Relaxed point defects in Zn8Se7S (F-43m)

Each is one defect in a periodic cell, named by the atoms that it adds and removes. Nearby atoms may have rearranged, and its site needn't be the most stable one. Unless it was free, the lattice is the bulk crystal's, which may come from another functional.

Li in place of one Zn atom (LiS8Se56Zn63, charge -1), relaxed in r2SCAN:
128
Lattice="-11.2632 0 11.2632 0 11.2632 11.2632 -11.2632 11.2632 0" pbc="T T T"
Se -2.816 2.81 0.009
Se -8.456 8.449 0.011
Se -2.816 0.013 2.806
Se -5.628 2.817 2.814
Se -0.009 2.817 2.812
Se -8.447 5.636 2.814
Se -11.252 8.448 2.806
Se -8.45 11.257 2.813
Zn -4.257 4.26 4.257
Zn -7.002 7.004 4.257
Zn -9.9 9.893 4.258
Zn -12.632 12.626 4.257
Se -8.446 2.817 5.633
Se -2.814 2.818 5.626
S -5.63 5.634 5.628
Se -14.066 8.457 5.643
Se -8.447 8.45 5.625
Se -2.813 8.451 5.636
Se -16.891 11.257 5.634
S -11.255 11.273 5.625
Se -8.465 14.064 5.631
Zn -7.001 4.261 7
Zn -9.866 7.045 7.043
Zn -4.261 7.001 6.999
Zn -12.643 9.881 6.962
Zn -7.044 9.855 7.042
Zn -9.899 12.627 6.998
Zn -15.481 12.66 7.044
Zn -12.67 15.481 7.042
Se -8.457 0.014 8.446
Se -11.252 2.81 8.444
Se -5.636 2.819 8.447
Se -8.446 5.63 8.446
Se -2.814 5.64 8.448
Se -0.005 8.449 8.444
Se -11.274 8.452 8.448
Se -5.625 8.451 8.447
Se -14.076 11.254 8.448
Se -2.816 11.259 8.444
Se -14.072 5.646 8.451
Se -16.885 8.459 8.46
Se -8.447 11.274 8.451
Se -11.254 14.082 8.452
Zn -9.858 9.845 9.845
Zn -12.68 12.667 9.845
Zn -9.9 4.26 9.892
Zn -12.646 6.963 9.878
Zn -7.044 7.042 9.855
Zn -15.562 9.883 9.881
Zn -4.259 9.898 9.896
Zn -18.267 12.627 9.893
Zn -6.988 12.644 9.886
Zn -15.483 15.481 9.855
Zn -9.881 15.537 9.886
Zn -12.627 18.266 9.897
Se -11.264 0.003 11.262
Se -8.451 2.816 11.253
Se -16.892 5.635 11.256
S -11.255 5.631 11.268
Se -5.63 5.635 11.262
Se -2.817 8.448 11.257
Se -14.075 8.454 11.25
Se -8.445 8.456 11.271
S -16.899 11.275 11.27
Se -11.261 11.267 11.263
S -5.632 11.267 11.263
Se -14.073 14.083 11.271
Se -8.444 14.083 11.258
S -11.261 16.895 11.263
Zn -12.63 4.261 12.622
Zn -9.898 7 12.625
Zn -18.266 9.896 12.624
Zn -6.985 9.888 12.643
Zn -15.526 12.628 12.626
Zn -4.257 12.632 12.631
Zn -12.637 15.539 12.643
Zn -9.894 18.268 12.632
Zn -15.479 7.047 12.657
Zn -12.679 9.846 12.667
Zn -21.116 12.673 12.672
Zn -9.85 12.674 12.674
Zn -18.309 15.481 12.672
Zn -7.03 15.494 12.665
Zn -15.484 18.305 12.688
Zn -12.672 21.117 12.676
Se -14.077 5.63 14.076
Se -8.465 5.635 14.06
Se -16.899 8.451 14.076
Se -11.253 8.455 14.078
Se -14.074 11.274 14.078
Se -8.443 11.262 14.08
Se -16.894 14.064 14.061
Se -11.266 14.083 14.079
Se -14.079 16.891 14.088
Se -16.899 19.711 14.089
Zn -12.669 7.043 15.48
Zn -15.483 9.856 15.48
Zn -9.879 9.887 15.535
Zn -12.638 12.644 15.535
Zn -18.307 12.672 15.481
Zn -7.03 12.665 15.494
Zn -21.116 15.482 15.48
Zn -15.563 15.528 15.529
Zn -9.859 15.493 15.493
Zn -18.259 18.224 15.529
Zn -12.692 18.342 15.506
Zn -15.443 21.095 15.507
S -16.948 16.84 16.842
Se -11.263 5.636 16.896
Se -16.892 11.264 16.896
S -11.26 11.267 16.889
Se -14.078 14.091 16.887
Se -11.269 16.898 16.895
Se -19.699 19.713 16.889
Zn -18.261 15.528 18.226
Li -15.567 18.234 18.228
Zn -12.625 9.9 18.263
Zn -9.893 12.632 18.266
Zn -15.482 12.689 18.303
Zn -12.693 15.506 18.341
Zn -21.1 18.307 18.304
Zn -18.283 21.097 18.344
Se -16.899 14.091 19.709
Se -19.7 16.893 19.709
Zn -12.672 12.677 21.115
Zn -15.444 15.506 21.094
Zn -18.283 18.343 21.098
Zn -21.113 21.117 21.117

P in place of one Se atom (PS4Se27Zn32, charge +1), relaxed in r2SCAN:
64
Lattice="0 11.2632 0 -11.2632 0 0 0 0 11.2632" pbc="T T T"
S -0.024 5.639 0.019
Se -2.804 8.421 0.006
Se -11.223 0 0.058
Se -2.871 2.784 0.079
Se -5.664 5.564 0.083
Se -8.447 8.478 0.063
Zn -6.873 9.946 1.236
Zn -4.406 1.3 1.348
Zn -9.778 1.538 1.279
Zn -7.092 4.05 1.413
Zn -1.357 4.218 1.365
Zn -9.858 6.963 1.374
Zn -4.256 7.049 1.405
Zn -1.435 9.875 1.413
Se -7.885 0.537 2.536
P -6.188 2.222 2.55
Se -2.85 0.008 2.8
Se -11.225 2.799 2.8
Se -8.433 5.59 2.803
Se -2.83 5.613 2.804
Se -11.25 8.451 2.798
Se -5.642 8.488 2.799
Zn -1.37 1.365 4.172
Zn -9.849 4.224 4.221
Zn -7.007 7.009 4.169
Zn -1.409 7.043 4.214
Zn -4.207 9.855 4.222
Zn -10.17 9.658 4.548
Zn -4.031 4.531 4.556
Zn -6.797 1.625 4.665
S -0.038 0.032 5.644
Se -2.826 2.775 5.608
Se -0.01 5.626 5.632
S -5.681 5.66 5.641
Se -8.421 8.449 5.606
Se -2.82 8.43 5.645
Se -8.503 2.863 5.755
Se -5.567 11.193 5.769
Zn -1.426 4.216 7.04
Zn -9.853 7.049 7.036
Zn -4.269 7.004 7.029
Zn -1.385 9.884 7.021
Zn -9.923 1.365 7.065
Zn -4.182 1.406 7.124
Zn -7.02 4.3 7.075
Zn -7.058 9.825 7.111
Se -5.615 2.845 8.444
Se -0.062 2.807 8.459
Se -2.83 5.62 8.458
Se -8.455 5.693 8.467
Se -5.647 8.385 8.471
Se -0.007 8.443 8.452
Se -8.475 11.247 8.453
Se -2.755 11.256 8.475
Zn -6.992 1.37 9.833
Zn -9.982 4.342 9.805
Zn -4.193 9.816 9.807
Zn -1.414 1.412 9.94
Zn -4.217 4.224 9.902
Zn -7.039 7.026 9.946
Zn -1.372 6.991 9.892
Zn -9.859 9.841 9.873
Se -8.494 2.902 11.043
S -5.561 11.207 11.059

P in place of one Se atom (PS4Se27Zn32, charge +3), relaxed in r2SCAN:
64
Lattice="0 11.2632 0 -11.2632 0 0 0 0 11.2632" pbc="T T T"
Se -11.243 0.016 0.015
Se -2.836 2.86 0.007
Se -5.631 5.657 0.029
Se -8.437 8.455 0.005
S -5.649 11.25 0.001
Se -8.345 2.833 0.062
Zn -3.971 1.083 1.079
Zn -1.285 4.256 1.335
Zn -9.973 7.055 1.272
Zn -9.789 1.408 1.411
Zn -4.197 7.094 1.385
Zn -7.002 9.887 1.403
Zn -1.39 9.87 1.409
Zn -7.019 4.326 1.489
Se -8.646 5.651 2.75
Se -2.695 5.693 2.74
Se -0.013 2.773 2.783
Se -5.644 8.408 2.82
Se -11.215 8.494 2.818
Se -8.355 0.056 2.85
Se -2.832 11.248 2.856
P -5.998 3.473 3.465
Zn -3.824 4.192 4.142
Zn -7.123 6.959 4.11
Zn -9.935 4.2 4.217
Zn -1.336 7.107 4.224
Zn -4.311 9.863 4.218
Zn -1.289 1.324 4.257
Zn -7.045 1.55 4.296
Zn -9.793 9.912 4.274
S -5.974 4.997 5.035
Se -5.647 0.043 5.635
Se -0.007 5.65 5.647
Se -8.39 8.402 5.621
Se -2.8 8.494 5.596
S -11.246 11.202 5.625
Se -8.676 2.726 5.69
Se -2.721 2.742 5.66
Zn -7.155 4.087 6.97
Zn -9.827 7.064 7.047
Zn -7.045 9.878 7.014
Zn -1.34 9.911 7.003
Zn -9.989 1.267 7.083
Zn -4.213 1.399 7.056
Zn -1.347 4.224 7.057
Zn -3.871 7.36 7.371
Se -5.641 2.814 8.415
Se -8.403 5.607 8.419
Se -11.259 8.436 8.45
Se -11.247 2.81 8.503
Se -2.79 5.584 8.49
Se -5.649 8.474 8.466
Se -8.438 11.249 8.47
Se -2.801 11.252 8.462
Zn -6.993 1.39 9.872
Zn -1.413 1.421 9.867
Zn -4.304 4.23 9.852
Zn -9.814 4.254 9.902
Zn -7.05 7.041 9.858
Zn -1.334 6.991 9.902
Zn -9.856 9.857 9.857
Zn -4.261 9.903 9.9
S -11.239 5.611 11.212
Se -2.784 8.464 11.247

P in place of one Se atom (PS8Se55Zn64, charge -1), relaxed in r2SCAN:
128
Lattice="-11.2632 0 11.2632 0 11.2632 11.2632 -11.2632 11.2632 0" pbc="T T T"
Se -0.001 0.002 0.001
Se -2.815 2.82 0.004
Se -8.446 8.448 0.01
Se -2.815 0.004 2.819
Se -5.627 2.817 2.816
Se -8.449 5.64 2.82
Se -2.815 5.629 2.812
Se -11.258 8.449 2.823
Se -8.442 11.264 2.833
Zn -4.26 4.265 4.266
Zn -6.997 7.011 4.262
Zn -9.884 9.907 4.253
Zn -12.62 12.634 4.26
Se -8.449 2.82 5.64
Se -2.815 2.814 5.628
Se -11.267 5.636 5.635
S -5.636 5.633 5.633
Se -0.002 5.632 5.631
Se -14.076 8.445 5.64
Se -2.819 8.448 5.636
Se -8.451 8.452 5.629
Se -16.892 11.263 5.633
S -11.263 11.261 5.634
Se -5.65 11.271 5.623
Se -8.446 14.065 5.634
Zn -6.998 4.262 7.012
Zn -9.85 7.04 7.04
Zn -4.262 7.003 7.004
Zn -12.634 9.896 6.998
Zn -7.031 9.863 7.03
Zn -9.885 12.64 6.987
Zn -12.671 15.486 7.048
Zn -15.486 12.675 7.054
Se -8.446 0.01 8.448
Se -11.259 2.826 8.448
Se -14.076 5.641 8.442
Se -2.82 5.636 8.448
Se -16.88 8.448 8.447
Se -11.269 8.448 8.447
Se -5.635 8.448 8.447
Se -0.008 8.448 8.448
Se -8.451 11.267 8.444
Se -2.82 11.26 8.448
Se -11.258 14.073 8.446
Se -8.447 16.886 8.448
Se -8.452 5.63 8.451
Se -14.076 11.255 8.451
Se -16.901 14.08 8.46
Zn -9.883 4.251 9.908
Zn -12.635 6.998 9.895
Zn -7.031 7.03 9.863
Zn -15.537 9.908 9.908
Zn -9.85 9.853 9.853
Zn -4.262 9.89 9.891
Zn -18.267 12.631 9.926
Zn -6.997 12.632 9.883
Zn -12.685 12.684 9.863
Zn -15.481 15.485 9.883
Zn -9.9 15.526 9.891
Zn -12.636 18.26 9.898
Se -8.441 2.835 11.268
Se -16.892 5.635 11.261
S -11.262 5.635 11.259
Se -5.648 5.625 11.269
Se -8.452 8.445 11.265
Se -2.82 8.448 11.259
Se -14.076 8.453 11.255
S -16.885 11.271 11.273
Se -11.266 11.261 11.26
S -5.635 11.262 11.262
Se -14.078 14.069 11.274
Se -8.449 14.076 11.256
S -11.263 16.894 11.264
Zn -12.62 4.261 12.633
Zn -9.884 6.985 12.642
Zn -18.266 9.924 12.632
Zn -6.998 9.882 12.632
Zn -4.26 12.628 12.628
Zn -12.657 15.53 12.627
Zn -9.9 18.267 12.631
Zn -15.486 7.054 12.676
Zn -12.686 9.865 12.685
Zn -21.086 12.669 12.67
Zn -15.619 12.737 12.735
Zn -9.864 12.675 12.676
Zn -7.045 15.487 12.671
Zn -15.481 18.273 12.671
Zn -12.671 21.11 12.671
Zn -18.208 15.385 12.772
Se -8.442 5.629 14.063
Se -11.259 8.448 14.07
Se -16.9 8.462 14.08
Se -14.084 11.278 14.066
Se -8.45 11.256 14.075
Se -22.518 14.08 14.078
P -16.892 14.073 14.082
Se -11.283 14.079 14.08
Se -14.08 16.884 14.09
Se -16.901 19.699 14.078
Zn -18.216 12.769 15.39
Zn -15.624 15.425 15.42
Zn -12.67 7.047 15.486
Zn -15.48 9.883 15.487
Zn -9.9 9.889 15.527
Zn -12.659 12.626 15.532
Zn -7.046 12.671 15.487
Zn -21.087 15.488 15.488
Zn -9.864 15.481 15.482
Zn -18.268 18.233 15.525
Zn -12.685 18.293 15.472
Zn -15.486 21.102 15.482
Se -8.447 8.448 16.886
S -11.263 11.264 16.895
Se -14.086 14.094 16.878
S -16.887 16.887 16.888
Zn -18.267 15.525 18.235
Zn -15.538 18.249 18.249
Zn -12.635 9.897 18.261
Zn -9.9 12.63 18.268
Zn -15.48 12.67 18.273
Zn -12.687 15.47 18.291
Zn -21.114 18.303 18.304
Zn -18.308 21.11 18.31
Se -16.9 14.078 19.697
Zn -12.67 12.671 21.11
Zn -15.486 15.481 21.103
Zn -18.308 18.31 21.111
Zn -21.113 21.116 21.117

P in place of one Se atom (PS8Se55Zn64, atomic moments summing to 0.7 μB), relaxed in r2SCAN:
128
Lattice="-11.2632 0 11.2632 0 11.2632 11.2632 -11.2632 11.2632 0" pbc="T T T"
Se -2.812 2.817 0.003
Se -5.632 5.633 0
Se -2.816 0.005 2.814
Se -5.626 2.817 2.816
Se 0 2.819 2.817
Se -8.448 5.639 2.816
Se -2.813 5.628 2.815
Se -5.637 8.448 2.815
Se -11.254 8.45 2.814
Zn -4.262 4.262 4.262
Zn -6.997 6.997 4.262
Zn -9.883 9.897 4.259
Zn -12.631 12.632 4.259
Se -5.631 0.001 5.633
Se -8.449 2.815 5.64
Se -2.817 2.818 5.626
S -5.629 5.633 5.633
Se -2.811 8.445 5.638
Se -14.076 8.452 5.641
Se -8.443 8.451 5.625
S -11.256 11.269 5.628
Zn -6.999 4.261 7.002
Zn -9.853 7.036 7.04
Zn -4.261 6.998 7.001
Zn -12.627 9.895 7
Zn -7.035 9.852 7.036
Zn -9.875 12.626 6.991
Zn -15.488 12.674 7.046
Zn -12.675 15.483 7.04
Se -11.258 2.819 8.447
Se -14.076 5.638 8.447
Se -8.452 5.628 8.445
Se -16.889 8.449 8.45
Se -11.267 8.448 8.448
Se -0.005 8.447 8.447
Se -5.625 8.451 8.444
Se -14.083 11.259 8.45
Se -8.44 11.272 8.447
Se -2.812 11.259 8.448
Se -11.256 14.083 8.448
Se -5.635 14.083 8.446
Se -8.447 16.888 8.445
Se -5.639 2.818 8.451
Se -2.816 5.635 8.452
Zn -9.888 4.25 9.901
Zn -12.634 6.995 9.898
Zn -7.045 7.04 9.851
Zn -15.535 9.897 9.904
Zn -9.856 9.851 9.853
Zn -4.259 9.893 9.894
Zn -18.273 12.627 9.904
Zn -6.994 12.634 9.897
Zn -12.691 12.67 9.864
Zn -15.488 15.482 9.867
Zn -9.892 15.529 9.9
Zn -12.631 18.261 9.897
Se -8.435 2.833 11.258
S -11.263 5.634 11.259
Se -5.645 5.64 11.259
Se -2.816 8.446 11.26
Se -14.081 8.452 11.259
Se -8.451 8.455 11.265
Se -22.518 11.268 11.269
S -16.902 11.262 11.263
Se -11.268 11.27 11.267
S -5.629 11.264 11.263
Se -14.113 14.067 11.297
Se -8.448 14.081 11.259
S -11.272 16.889 11.267
Se -8.451 19.708 11.267
Zn -12.625 4.26 12.631
Zn -9.891 6.994 12.632
Zn -18.266 9.895 12.627
Zn -6.997 9.892 12.634
Zn -4.261 12.631 12.631
Zn -12.654 15.525 12.639
Zn -9.897 18.258 12.631
Zn -15.485 7.04 12.676
Zn -12.685 9.855 12.681
Zn -21.09 12.681 12.671
Zn -15.649 12.664 12.729
Zn -9.854 12.676 12.682
Zn -18.211 15.405 12.741
Zn -7.042 15.483 12.676
Zn -15.481 18.287 12.677
Zn -12.671 21.114 12.673
Se -8.437 5.641 14.059
Se -5.637 8.445 14.079
Se -11.261 8.451 14.077
Se -19.692 11.267 14.079
Se -14.092 11.278 14.076
Se -8.449 11.258 14.081
P -16.893 14.112 14.074
Se -11.276 14.081 14.081
Se -14.088 16.883 14.095
Zn -18.194 12.703 15.408
Zn -12.669 7.038 15.484
Zn -15.475 9.851 15.483
Zn -9.899 9.893 15.53
Zn -12.655 12.631 15.532
Zn -7.043 12.671 15.486
Zn -15.628 15.442 15.464
Zn -21.089 15.486 15.473
Zn -9.855 15.478 15.483
Zn -18.264 18.247 15.53
Zn -12.682 18.297 15.484
Zn -15.485 21.11 15.484
Se -8.448 8.447 16.889
Se -16.883 11.268 16.891
S -11.268 11.265 16.892
Se -19.675 14.076 16.875
Se -14.087 14.091 16.882
Se -22.518 16.888 16.891
S -16.884 16.902 16.898
Se -11.264 16.894 16.894
Zn -12.63 9.895 18.263
Zn -9.901 12.627 18.264
Zn -15.471 12.679 18.297
Zn -18.252 15.533 18.252
Zn -12.683 15.469 18.299
Zn -21.115 18.302 18.306
Zn -15.528 18.257 18.262
Zn -18.306 21.112 18.308
Se -8.452 11.267 19.707
Zn -12.668 12.669 21.116
Zn -15.483 15.483 21.115
Zn -18.306 18.304 21.115
Zn -21.116 21.114 21.117

Ag in place of one Zn atom (AgS4Se28Zn31, charge -1), relaxed in r2SCAN:
64
Lattice="0 11.2632 0 -11.2632 0 0 0 0 11.2632" pbc="T T T"
Se -11.262 0.002 0.005
S -5.638 0.017 0.015
Se -2.805 2.805 0.024
S -11.242 5.623 0.014
Se -8.458 8.456 0.021
Zn -9.849 1.412 1.409
Zn -4.255 1.368 1.358
Zn -7.039 4.223 1.407
Zn -1.365 4.273 1.369
Zn -9.893 7.007 1.358
Zn -4.218 7.044 1.408
Zn -6.989 9.894 1.369
Zn -1.409 9.853 1.41
Se -2.807 0.026 2.799
Se -5.631 2.79 2.789
Se -0.006 2.815 2.813
Se -8.472 5.63 2.791
Se -2.813 5.625 2.821
Se -11.237 8.454 2.799
Se -5.634 8.45 2.822
Se -8.445 11.255 2.814
Zn -7.039 1.411 4.219
Zn -9.853 4.223 4.219
Zn -4.285 4.247 4.241
Zn -7.013 6.976 4.24
Zn -1.399 7.07 4.214
Zn -4.188 9.863 4.215
Zn -1.369 1.378 4.264
Zn -9.883 9.892 4.263
S -5.751 5.51 5.509
S -11.239 0.022 5.618
Se -8.468 2.794 5.629
Se -2.815 2.821 5.627
Se -0.001 5.628 5.629
Se -8.438 8.447 5.626
Se -2.723 8.537 5.57
Se -5.635 11.26 5.628
Ag -4.296 6.964 6.921
Zn -9.891 1.369 6.997
Zn -4.219 1.41 7.04
Zn -7.013 4.249 6.973
Zn -9.852 7.045 7.039
Zn -1.343 9.918 6.974
Zn -1.402 4.22 7.068
Zn -7.04 9.859 7.069
Se -5.632 2.824 8.447
Se -8.439 5.629 8.447
Se -8.459 0.024 8.455
Se -11.237 2.8 8.454
Se -2.737 5.581 8.521
Se -5.68 8.524 8.522
Se -0.002 8.454 8.451
Se -2.807 11.259 8.451
Zn -6.988 1.379 9.886
Zn -1.407 1.414 9.852
Zn -4.186 4.224 9.854
Zn -9.883 4.271 9.886
Zn -1.352 6.981 9.9
Zn -7.037 7.073 9.854
Zn -9.85 9.856 9.852
Zn -4.28 9.909 9.9
Se -8.447 2.814 11.255
Se -5.631 5.628 11.261
Se -2.811 8.451 11.257

Ag in place of one Zn atom (AgS4Se28Zn31, charge +1, atomic moments summing to 1.5 μB), relaxed in r2SCAN:
64
Lattice="0 11.2632 0 -11.2632 0 0 0 0 11.2632" pbc="T T T"
Se -2.821 2.813 0.006
Se -8.452 8.445 0.005
Zn -1.379 4.283 1.349
Ag -9.856 1.412 1.395
Zn -4.267 1.366 1.366
Zn -7.027 4.239 1.397
Zn -9.9 7 1.366
Zn -4.221 7.043 1.405
Zn -1.451 9.816 1.42
Zn -6.983 9.887 1.35
Se -2.826 0.001 2.817
Se -5.631 2.815 2.812
Se -8.452 5.635 2.812
Se -2.824 5.627 2.825
Se -5.638 8.441 2.825
Se -0.002 8.441 2.816
Se -0.094 2.87 2.9
Se -8.397 11.173 2.9
Zn -7.029 1.426 4.229
Zn -9.838 4.234 4.228
Zn -1.412 7.047 4.221
Zn -4.217 9.852 4.22
Zn -1.401 1.357 4.292
Zn -4.276 4.264 4.262
Zn -7.003 6.991 4.264
Zn -9.911 9.867 4.291
Se -8.454 2.81 5.641
Se -2.832 2.825 5.635
S -5.635 5.631 5.629
Se -0.011 5.635 5.637
Se -8.442 8.436 5.635
Se -2.822 8.443 5.641
Se -5.629 11.253 5.637
S -0.007 11.26 5.635
Zn -9.901 1.365 7
Zn -4.22 1.421 7.037
Zn -1.412 4.222 7.045
Zn -6.997 4.27 6.993
Zn -9.845 7.045 7.037
Zn -4.268 6.998 6.996
Zn -7.042 9.852 7.045
Zn -1.369 9.897 6.99
Se -8.447 0.011 8.448
Se -11.255 2.819 8.449
Se -5.623 2.824 8.426
Se -8.442 5.643 8.426
Se -2.819 5.638 8.444
Se -5.628 8.446 8.446
Se -0.017 8.441 8.439
Se -2.825 11.249 8.439
Zn -1.42 1.429 9.832
Zn -4.221 4.226 9.847
Zn -7.038 7.042 9.847
Zn -9.837 9.845 9.833
Zn -6.977 1.389 9.876
Zn -9.878 4.29 9.875
Zn -1.368 6.994 9.891
Zn -4.274 9.898 9.891
Se -8.376 2.891 11.178
Se -2.837 8.43 11.243
Se -0.094 11.173 11.208
S -5.634 0.002 11.259
Se -5.617 5.646 11.26
S -0.001 5.633 11.259

Ag in place of one Zn atom (AgS4Se28Zn31, atomic moments summing to 0.7 μB), relaxed in r2SCAN:
64
Lattice="0 11.2632 0 -11.2632 0 0 0 0 11.2632" pbc="T T T"
Se -11.26 0.003 0.003
S -5.636 0.013 0.01
Se -2.802 2.814 0.016
S -11.247 5.625 0.009
Se -5.633 5.627 0.009
Se -8.449 8.46 0.013
Se -2.811 8.45 0.004
Zn -9.849 1.412 1.41
Zn -4.252 1.368 1.355
Zn -7.045 4.217 1.408
Zn -1.362 4.274 1.372
Zn -9.892 7.009 1.355
Zn -4.219 7.044 1.413
Zn -6.988 9.898 1.372
Zn -1.406 9.856 1.412
Se -2.804 0.029 2.799
Se -5.634 2.787 2.789
Se -0.006 2.815 2.813
Se -8.474 5.628 2.79
Se -2.813 5.626 2.819
Se -5.634 8.449 2.821
Se -11.233 8.457 2.799
Se -8.445 11.255 2.814
Zn -7.041 1.409 4.217
Zn -9.856 4.221 4.217
Zn -4.286 4.245 4.225
Zn -7.014 6.975 4.226
Zn -1.4 7.071 4.2
Zn -4.188 9.862 4.201
Zn -1.365 1.377 4.262
Zn -9.883 9.896 4.261
S -5.737 5.523 5.523
S -11.241 0.02 5.62
Se -8.47 2.793 5.629
Se -2.823 2.823 5.622
Se -0.004 5.637 5.627
Se -8.437 8.438 5.621
Se -2.739 8.521 5.585
Se -5.625 11.258 5.626
Zn -9.893 1.367 6.987
Zn -4.217 1.41 7.039
Zn -7.016 4.246 6.969
Zn -1.408 4.224 7.031
Zn -9.851 7.045 7.039
Ag -4.299 6.962 6.977
Zn -7.037 9.854 7.031
Zn -1.344 9.916 6.972
Se -5.637 2.821 8.439
Se -8.441 5.625 8.439
Se 0 8.456 8.446
Se -2.803 11.262 8.445
Se -8.444 0.011 8.455
Se -11.25 2.816 8.453
Se -2.745 5.588 8.549
Se -5.674 8.516 8.549
Zn -6.984 1.381 9.89
Zn -1.408 1.412 9.852
Zn -4.221 4.21 9.865
Zn -9.88 4.276 9.89
Zn -7.051 7.04 9.865
Zn -1.335 7.014 9.92
Zn -9.852 9.856 9.852
Zn -4.246 9.926 9.919
Se -8.45 2.811 11.252

Cu in place of one Zn atom (CuS4Se28Zn31, charge +1, atomic moments summing to 1.6 μB), relaxed in r2SCAN:
64
Lattice="0 11.2632 0 -11.2632 0 0 0 0 11.2632" pbc="T T T"
Se -11.251 0.015 0.042
Se -8.468 2.799 0.013
Se -2.821 2.811 0.008
Se -5.635 5.629 0.002
Se -8.454 8.446 0.008
Cu -9.846 1.421 1.39
Zn -4.266 1.362 1.366
Zn -7.047 4.218 1.401
Zn -1.35 4.249 1.356
Zn -9.904 7.002 1.366
Zn -4.22 7.043 1.405
Zn -7.016 9.915 1.359
Zn -1.414 9.851 1.416
Se -8.5 0.018 2.8
Se -2.824 0.002 2.818
Se -11.248 2.767 2.8
Se -5.628 2.812 2.81
Se -8.455 5.637 2.809
Se -2.809 5.612 2.814
Se -0.001 8.441 2.819
Se -5.652 8.455 2.814
Zn -7.053 1.425 4.203
Zn -9.841 4.213 4.204
Zn -1.41 7.041 4.221
Zn -4.222 9.854 4.221
Zn -1.369 1.364 4.259
Zn -4.269 4.266 4.261
Zn -7.003 6.999 4.262
Zn -9.905 9.9 4.259
Se -5.646 0.001 5.624
S -0.005 -0.001 5.633
Se -8.456 2.81 5.639
Se -2.819 2.812 5.621
S -5.637 5.631 5.629
Se -0.001 5.618 5.624
Se -8.455 8.449 5.621
Se -2.822 8.442 5.639
Zn -9.902 1.365 6.999
Zn -4.222 1.418 7.04
Zn -1.414 4.221 7.04
Zn -6.998 4.268 6.995
Zn -9.848 7.043 7.04
Zn -4.267 6.999 6.996
Zn -7.043 9.852 7.04
Zn -1.368 9.898 6.99
Se -8.45 0.009 8.45
Se -11.257 2.815 8.45
Se -5.641 2.816 8.445
Se -8.449 5.625 8.445
Se -2.818 5.637 8.446
Se -5.629 8.447 8.447
Se -0.014 8.452 8.452
Se -2.814 11.252 8.453
Zn -4.222 4.226 9.847
Zn -7.039 7.042 9.848
Zn -7.006 1.387 9.901
Zn -1.404 1.421 9.852
Zn -9.879 4.261 9.9
Zn -1.368 6.996 9.896
Zn -9.844 9.863 9.853
Zn -4.271 9.899 9.896
S -5.641 0.003 11.262
S 0.001 5.627 11.262
Se -2.818 8.448 11.256

Cu in place of one Zn atom (CuS4Se28Zn31, atomic moments summing to 0.8 μB), relaxed in r2SCAN:
64
Lattice="0 11.2632 0 -11.2632 0 0 0 0 11.2632" pbc="T T T"
Se -8.471 2.801 0.009
Se -2.823 2.819 0.003
Se -8.447 8.445 0.001
Se -11.247 0.023 0.051
Cu -9.846 1.425 1.417
Zn -4.266 1.367 1.358
Zn -7.051 4.218 1.388
Zn -1.37 4.273 1.367
Zn -9.903 7.005 1.357
Zn -4.218 7.047 1.407
Zn -6.995 9.899 1.368
Zn -1.412 9.854 1.414
Se -2.826 0.007 2.815
Se -5.632 2.815 2.803
Se -0.024 2.8 2.765
Se -8.455 5.637 2.802
Se -2.824 5.63 2.816
Se -11.261 8.443 2.817
Se -5.637 8.444 2.814
Se -8.469 11.247 2.764
Zn -7.064 1.407 4.181
Zn -1.362 1.389 4.235
Zn -9.86 4.203 4.179
Zn -1.411 7.041 4.219
Zn -9.879 9.911 4.236
Zn -4.223 9.854 4.219
Zn -4.268 4.267 4.252
Zn -7.005 7.003 4.252
Se -5.648 0.005 5.618
S -0.003 0.004 5.614
Se -8.457 2.811 5.62
Se -2.821 2.817 5.619
Se -11.262 5.617 5.619
S -5.639 5.632 5.623
Se -8.454 8.449 5.62
Se -2.815 8.449 5.637
Zn -9.901 1.368 6.988
Zn -4.22 1.414 7.036
Zn -1.412 4.221 7.04
Zn -7.004 4.265 6.985
Zn -9.853 7.046 7.036
Zn -4.266 7.003 6.988
Zn -7.044 9.855 7.039
Zn -1.361 9.908 6.984
Se -8.451 0.014 8.445
Se -11.255 2.817 8.446
Se -5.642 2.815 8.436
Se -8.453 5.626 8.437
Se -2.821 5.641 8.441
Se -5.627 8.447 8.443
Se -0.008 8.463 8.452
Se -2.806 11.26 8.452
Zn -4.223 4.224 9.845
Zn -7.04 7.04 9.847
Zn -7.016 1.399 9.908
Zn -1.395 1.42 9.867
Zn -9.873 4.256 9.906
Zn -1.367 7.002 9.888
Zn -9.847 9.876 9.869
Zn -4.269 9.904 9.889
Se -2.817 8.453 11.248
S -5.638 0.003 11.254
Se -5.63 5.634 11.26
S -0.004 5.633 11.254
